Relaxed structures from a DFT study of Zn on Co's site at the basal ⟨a⟩ edge dislocation in Co (P63/mmc)

They can include metastable forms and reference structures, such as a clean host or a free molecule. Learned potentials proposed many of the starting structures, and made any amorphous part.

The defect in the perfect supercell (Co255Zn, net moment 420.8 μB), relaxed in RPBE with the first 22 atoms held:
256
Lattice="20.1267 0 0 10.0633 16.312 0 0 0 8.7151" pbc="T T T"
Co 8.805 6.117 0.726
Co 11.321 6.117 0.726
Co 18.869 10.195 0.726
Co 21.385 10.195 0.726
Co 10.063 0 1.453
Co 10.063 4.078 1.453
Co 20.127 12.234 1.453
Co 10.063 2.039 2.905
Co 10.063 6.117 2.905
Co 20.127 10.195 2.905
Co 20.126 14.273 2.905
Co 8.805 6.117 5.084
Co 11.321 6.117 5.084
Co 18.869 10.195 5.084
Co 21.385 10.195 5.084
Co 10.063 0 5.81
Co 10.063 4.078 5.81
Co 20.127 12.234 5.81
Co 10.063 2.039 7.263
Co 10.063 6.117 7.263
Co 20.127 10.195 7.263
Co 20.126 14.273 7.263
Co 3.782 2.043 0.726
Co 6.293 2.039 0.727
Co 8.807 2.04 0.727
Co 11.321 2.039 0.726
Co 13.835 2.039 0.727
Co 16.345 2.042 0.727
Co 18.854 2.077 0.722
Co 21.4 2.078 0.722
Co 3.775 6.119 0.727
Co 6.29 6.117 0.726
Co 13.837 6.117 0.726
Co 16.352 6.119 0.727
Co 18.867 6.123 0.727
Co 21.387 6.123 0.727
Co 6.289 10.194 0.727
Co 8.804 10.19 0.727
Co 11.323 10.19 0.727
Co 13.838 10.194 0.727
Co 16.354 10.195 0.727
Co 23.9 10.195 0.726
Co 8.791 14.237 0.722
Co 11.336 14.236 0.721
Co 13.846 14.27 0.727
Co 16.356 14.273 0.727
Co 18.871 14.273 0.727
Co 21.384 14.273 0.726
Co 23.898 14.273 0.727
Co 26.409 14.27 0.726
Co 2.548 -0.002 1.445
Co 17.577 0 1.444
Zn 0 0.001 1.452
Co 5.035 0 1.452
Co 7.551 0 1.452
Co 12.574 0 1.452
Co 15.09 0 1.452
Co 2.517 4.078 1.452
Co 5.032 4.079 1.452
Co 7.547 4.078 1.452
Co 12.577 4.078 1.452
Co 15.092 4.079 1.451
Co 17.607 4.078 1.452
Co 20.126 4.101 1.452
Co 5.03 8.156 1.452
Co 7.545 8.155 1.452
Co 10.062 8.154 1.452
Co 12.578 8.155 1.452
Co 15.093 8.156 1.452
Co 17.609 8.157 1.452
Co 20.125 8.157 1.452
Co 22.642 8.157 1.452
Co 10.062 12.21 1.452
Co 12.58 12.234 1.452
Co 15.096 12.233 1.452
Co 17.611 12.233 1.452
Co 22.641 12.233 1.452
Co 25.155 12.233 1.452
Co 27.67 12.234 1.452
Co 2.519 2.038 2.908
Co 5.034 2.04 2.906
Co 7.549 2.039 2.905
Co 12.578 2.039 2.905
Co 15.094 2.041 2.906
Co 17.609 2.038 2.908
Co 20.127 2.076 2.922
Co 5.032 6.117 2.906
Co 7.548 6.116 2.905
Co 12.579 6.116 2.905
Co 15.095 6.117 2.906
Co 17.611 6.122 2.906
Co 20.127 6.123 2.909
Co 22.643 6.122 2.906
Co 7.548 10.19 2.906
Co 10.064 10.19 2.909
Co 12.58 10.19 2.906
Co 15.096 10.195 2.906
Co 17.611 10.196 2.905
Co 22.643 10.196 2.905
Co 25.159 10.195 2.905
Co 10.064 14.236 2.923
Co 12.582 14.275 2.908
Co 15.097 14.272 2.906
Co 17.613 14.273 2.905
Co 22.642 14.273 2.905
Co 25.157 14.272 2.906
Co 27.672 14.274 2.908
Co 3.78 0 3.631
Co 6.291 0 3.63
Co 8.805 0 3.631
Co 11.319 0 3.631
Co 13.833 0 3.63
Co 16.344 0 3.631
Co 3.772 4.08 3.63
Co 6.289 4.078 3.631
Co 8.804 4.078 3.631
Co 11.32 4.078 3.631
Co 13.835 4.078 3.63
Co 16.352 4.08 3.63
Co 18.867 4.078 3.633
Co 21.384 4.078 3.633
Co 6.288 8.155 3.631
Co 8.803 8.155 3.631
Co 11.32 8.154 3.631
Co 13.836 8.155 3.63
Co 16.351 8.157 3.631
Co 18.866 8.157 3.631
Co 21.384 8.157 3.631
Co 23.899 8.157 3.631
Co 8.803 12.234 3.633
Co 11.32 12.234 3.633
Co 13.836 12.232 3.63
Co 16.352 12.234 3.631
Co 18.868 12.234 3.631
Co 21.383 12.234 3.631
Co 23.899 12.234 3.63
Co 26.415 12.232 3.63
Co 1.267 -0.001 3.663
Co 18.857 -0.001 3.662
Co 1.26 2.043 5.093
Co 3.776 2.04 5.083
Co 6.292 2.039 5.084
Co 8.807 2.039 5.084
Co 11.321 2.039 5.084
Co 13.836 2.039 5.084
Co 16.352 2.04 5.084
Co 18.868 2.043 5.093
Co 3.775 6.118 5.084
Co 6.29 6.117 5.084
Co 13.837 6.117 5.084
Co 16.353 6.118 5.084
Co 18.869 6.119 5.086
Co 21.385 6.119 5.086
Co 6.289 10.194 5.084
Co 8.806 10.193 5.086
Co 11.322 10.193 5.086
Co 13.838 10.194 5.085
Co 16.354 10.195 5.084
Co 23.9 10.195 5.084
Co 8.805 14.269 5.093
Co 11.323 14.269 5.093
Co 13.839 14.272 5.084
Co 16.355 14.273 5.084
Co 18.87 14.273 5.084
Co 21.384 14.273 5.084
Co 23.899 14.273 5.084
Co 26.415 14.272 5.083
Co -0.001 0 5.816
Co 2.517 0 5.809
Co 5.033 0 5.809
Co 7.548 0 5.809
Co 12.576 0 5.809
Co 15.092 0 5.809
Co 17.607 0 5.81
Co 2.516 4.08 5.81
Co 5.032 4.078 5.809
Co 7.547 4.078 5.809
Co 12.578 4.078 5.809
Co 15.093 4.078 5.809
Co 17.608 4.08 5.81
Co 20.125 4.082 5.813
Co 5.03 8.156 5.809
Co 7.545 8.155 5.809
Co 10.062 8.155 5.809
Co 12.578 8.155 5.809
Co 15.093 8.156 5.809
Co 17.609 8.156 5.809
Co 20.125 8.156 5.809
Co 22.641 8.156 5.809
Co 7.545 12.232 5.81
Co 10.062 12.23 5.813
Co 12.579 12.231 5.81
Co 15.095 12.233 5.809
Co 17.611 12.234 5.809
Co 22.641 12.234 5.809
Co 25.156 12.233 5.809
Co 2.524 2.042 7.26
Co 5.036 2.04 7.262
Co 7.55 2.039 7.263
Co 12.578 2.039 7.263
Co 15.092 2.041 7.262
Co 17.604 2.042 7.261
Co 20.127 2.039 7.266
Co 5.033 6.117 7.263
Co 7.548 6.117 7.263
Co 12.579 6.117 7.263
Co 15.094 6.117 7.263
Co 17.61 6.119 7.264
Co 20.127 6.122 7.265
Co 22.644 6.119 7.264
Co 7.547 10.193 7.263
Co 10.064 10.19 7.265
Co 12.581 10.193 7.264
Co 15.096 10.195 7.263
Co 17.611 10.196 7.263
Co 22.643 10.196 7.263
Co 25.158 10.195 7.263
Co 10.064 14.273 7.266
Co 12.587 14.27 7.261
Co 15.099 14.272 7.262
Co 17.613 14.273 7.263
Co 22.641 14.273 7.263
Co 25.155 14.272 7.262
Co 27.668 14.27 7.261
Co 1.282 0 7.967
Co 3.786 0 7.985
Co 6.292 0 7.989
Co 8.806 0 7.989
Co 11.318 0 7.988
Co 13.832 0 7.989
Co 16.339 0 7.986
Co 18.843 -0.001 7.968
Co 3.775 4.081 7.988
Co 6.29 4.078 7.988
Co 8.805 4.078 7.988
Co 11.319 4.078 7.988
Co 13.834 4.078 7.988
Co 16.349 4.081 7.987
Co 18.865 4.079 7.988
Co 21.385 4.078 7.988
Co 6.288 8.156 7.988
Co 8.804 8.155 7.987
Co 11.32 8.154 7.987
Co 13.836 8.156 7.988
Co 16.351 8.156 7.988
Co 18.867 8.157 7.987
Co 21.383 8.157 7.987
Co 23.899 8.156 7.988
Co 8.802 12.233 7.988
Co 11.322 12.234 7.988
Co 13.838 12.231 7.987
Co 16.353 12.233 7.988
Co 18.868 12.233 7.988
Co 21.383 12.234 7.988
Co 23.898 12.234 7.988
Co 26.412 12.231 7.988
